Relaxed surfaces of RhMg2In5 (P4/mmm)

Miller indices refer to the conventional cell with roughly a = 3.2 Å, c = 16.6 Å. A slab's termination, or an adsorbate's site, needn't be the most stable one. Unless it was free, the lattice is the bulk crystal's, which may come from another functional.

A (001) slab (5 In, 2 Mg and 1 Rh atoms), relaxed in r2SCAN with the first 4 atoms held:
8
Lattice="3.1609 0 0 0 3.1609 0 0 0 29.666" pbc="T T F"
In 0 0 12.401
Mg 1.58 1.58 14.694
Rh 0 0 16.155
Mg 1.58 1.58 17.616
In 0 0 7.229
In 1.58 1.58 9.825
In 0 0 19.84
In 1.58 1.58 22.332
